Relaxed structures: P-3m1 PtS2(0001) on Fdd2 Ba3P4(100)

5 cells of PtS2(0001) on 1 of Ba3P4(100), with [1-100] along [001]; the film is strained by +2.5% and +0.4% in the plane and −2.1% along its normal. The learned potential PET-MAD placed the film on the substrate, for up to three pairs of terminations. DFT then relaxed up to 6 Å on each side of the interface, with the rest of the substrate held and the rest of the film rigid, and the same atoms of each slab alone.

The interface (18 Ba, 24 P, 25 Pt and 50 S atoms), relaxed in r2SCAN+rVV10:
117
Lattice="6.1838 0 0 3.0919 9.1085 0 0 0 60.48" pbc="T T F"
P 4.902 2.938 7.279
P 5.081 4.742 8.41
Ba 2.022 3.933 8.604
Ba 5.094 7.509 9.507
Ba 4.992 1.709 9.962
P 4.453 4.696 10.688
P 1.821 1.351 10.819
P 2.807 6.134 11.194
P 3.121 0.003 12.02
Ba 6.239 5.976 13.033
Ba 0.003 0 13.126
Ba 3.145 3.077 13.204
P 6.146 9.052 14.28
P 6.314 3.161 14.561
P 4.768 7.716 15.397
P 7.691 4.498 15.678
Ba 4.641 4.554 16.832
Ba 7.783 7.631 16.754
Ba 1.599 1.478 16.91
P 7.691 4.611 17.986
P 4.768 1.393 18.267
P 6.314 5.947 19.103
P 6.146 0.056 19.384
Ba 3.095 0 20.538
Ba 3.145 6.032 20.46
Ba 6.237 3.077 20.616
P 9.238 9.052 21.691
P 3.222 3.161 21.973
P 7.86 7.716 22.809
P 4.6 4.498 23.09
Ba 4.692 7.531 24.112
Ba 4.656 1.482 24.287
Ba 1.56 4.49 24.289
P 4.68 4.519 25.453
P 1.665 1.487 25.643
P 6.05 9.009 26.535
P 3.221 5.697 26.614
Ba 3.031 8.692 27.437
Ba 6.136 6.055 28.126
Ba 2.785 3.01 28.415
P 3.513 0.099 28.645
P 4.97 8.449 29.856
S 0.724 1.032 30.056
S 7.817 7.389 30.708
S 4.617 5.562 30.897
S 4.457 2.335 31.09
S 1.53 4.004 31.112
Pt 5.717 7.531 31.846
Pt 5.528 0.423 31.928
Pt 2.597 5.821 32.172
Pt 5.64 3.978 32.307
Pt 2.536 2.21 32.394
S 3.664 7.787 33.047
S 3.487 0.221 33.154
S 6.624 2.05 33.373
S 6.733 5.88 33.409
S 3.655 4.196 33.587
S 1.573 0.408 36.003
S 4.665 2.23 36.003
S 1.573 4.052 36.003
S 4.665 5.873 36.003
S 7.757 7.695 36.003
Pt 5.685 0.41 37.2
Pt 2.593 2.232 37.2
Pt 5.685 4.054 37.2
Pt 2.593 5.875 37.2
Pt 5.685 7.697 37.2
S 3.615 0.41 38.397
S 6.707 2.232 38.397
S 3.615 4.054 38.397
S 6.707 5.875 38.397
S 3.615 7.697 38.397
S 1.573 0.408 40.989
S 4.665 2.23 40.989
S 1.573 4.052 40.989
S 4.665 5.873 40.989
S 7.757 7.695 40.989
Pt 5.685 0.41 42.187
Pt 2.593 2.232 42.187
Pt 5.685 4.054 42.187
Pt 2.593 5.875 42.187
Pt 5.685 7.697 42.187
S 3.615 0.41 43.383
S 6.707 2.232 43.383
S 3.615 4.054 43.383
S 6.707 5.875 43.383
S 3.615 7.697 43.383
S 1.573 0.408 45.975
S 4.665 2.23 45.975
S 1.573 4.052 45.975
S 4.665 5.873 45.975
S 7.757 7.695 45.975
Pt 5.685 0.41 47.173
Pt 2.593 2.232 47.173
Pt 5.685 4.054 47.173
Pt 2.593 5.875 47.173
Pt 5.685 7.697 47.173
S 3.615 0.41 48.369
S 6.707 2.232 48.369
S 3.615 4.054 48.369
S 6.707 5.875 48.369
S 3.615 7.697 48.369
S 1.519 0.4 50.963
S 4.611 2.222 50.963
S 1.519 4.043 50.963
S 4.611 5.865 50.963
S 7.703 7.687 50.963
Pt 5.629 0.399 52.149
Pt 2.537 2.22 52.149
Pt 5.629 4.042 52.149
Pt 2.537 5.864 52.149
Pt 5.629 7.686 52.149
S 3.557 0.4 53.358
S 6.649 2.222 53.358
S 3.557 4.043 53.358
S 6.649 5.865 53.358
S 3.557 7.687 53.358

The strained slab of P-3m1 PtS2(0001) alone (25 Pt and 50 S atoms), relaxed in r2SCAN+rVV10:
75
Lattice="6.1838 0 0 3.0919 9.1085 0 0 0 35.84" pbc="T T F"
S 4.571 1.804 6.748
S 1.478 3.625 6.748
S 4.57 5.447 6.748
S 7.662 7.27 6.748
S 4.57 9.09 6.748
Pt 2.498 1.803 7.954
Pt 5.59 3.625 7.955
Pt 2.498 5.447 7.955
Pt 5.59 7.268 7.955
Pt 8.682 9.09 7.955
S 6.608 1.804 9.142
S 3.516 3.626 9.142
S 6.608 5.448 9.142
S 3.516 7.27 9.142
S 6.607 9.091 9.142
S 4.51 1.807 11.737
S 1.418 3.629 11.737
S 4.51 5.451 11.737
S 7.602 7.273 11.737
S 4.51 9.094 11.737
Pt 2.438 1.809 12.935
Pt 5.53 3.631 12.935
Pt 2.438 5.453 12.935
Pt 5.53 7.274 12.935
Pt 8.622 9.096 12.935
S 6.552 1.809 14.131
S 3.46 3.631 14.131
S 6.552 5.453 14.131
S 3.46 7.274 14.131
S 6.552 9.096 14.131
S 4.51 1.807 16.724
S 1.418 3.629 16.724
S 4.51 5.451 16.724
S 7.602 7.273 16.724
S 4.51 9.094 16.724
Pt 2.438 1.809 17.922
Pt 5.53 3.631 17.922
Pt 2.438 5.453 17.922
Pt 5.53 7.274 17.922
Pt 8.622 9.096 17.922
S 6.552 1.809 19.118
S 3.46 3.631 19.118
S 6.552 5.453 19.118
S 3.46 7.274 19.118
S 6.552 9.096 19.118
S 4.51 1.807 21.71
S 1.418 3.629 21.71
S 4.51 5.451 21.71
S 7.602 7.273 21.71
S 4.51 9.094 21.71
Pt 2.438 1.809 22.908
Pt 5.53 3.631 22.908
Pt 2.438 5.453 22.908
Pt 5.53 7.274 22.908
Pt 8.622 9.096 22.908
S 6.552 1.809 24.104
S 3.46 3.631 24.104
S 6.552 5.453 24.104
S 3.46 7.274 24.104
S 6.552 9.096 24.104
S 4.456 1.799 26.697
S 1.364 3.621 26.697
S 4.456 5.442 26.697
S 7.548 7.264 26.697
S 4.456 9.086 26.697
Pt 2.382 1.798 27.884
Pt 5.474 3.619 27.884
Pt 2.382 5.441 27.884
Pt 5.474 7.263 27.884
Pt 8.566 9.085 27.884
S 6.494 1.799 29.092
S 3.402 3.621 29.092
S 6.494 5.442 29.092
S 3.402 7.264 29.092
S 6.494 9.086 29.092
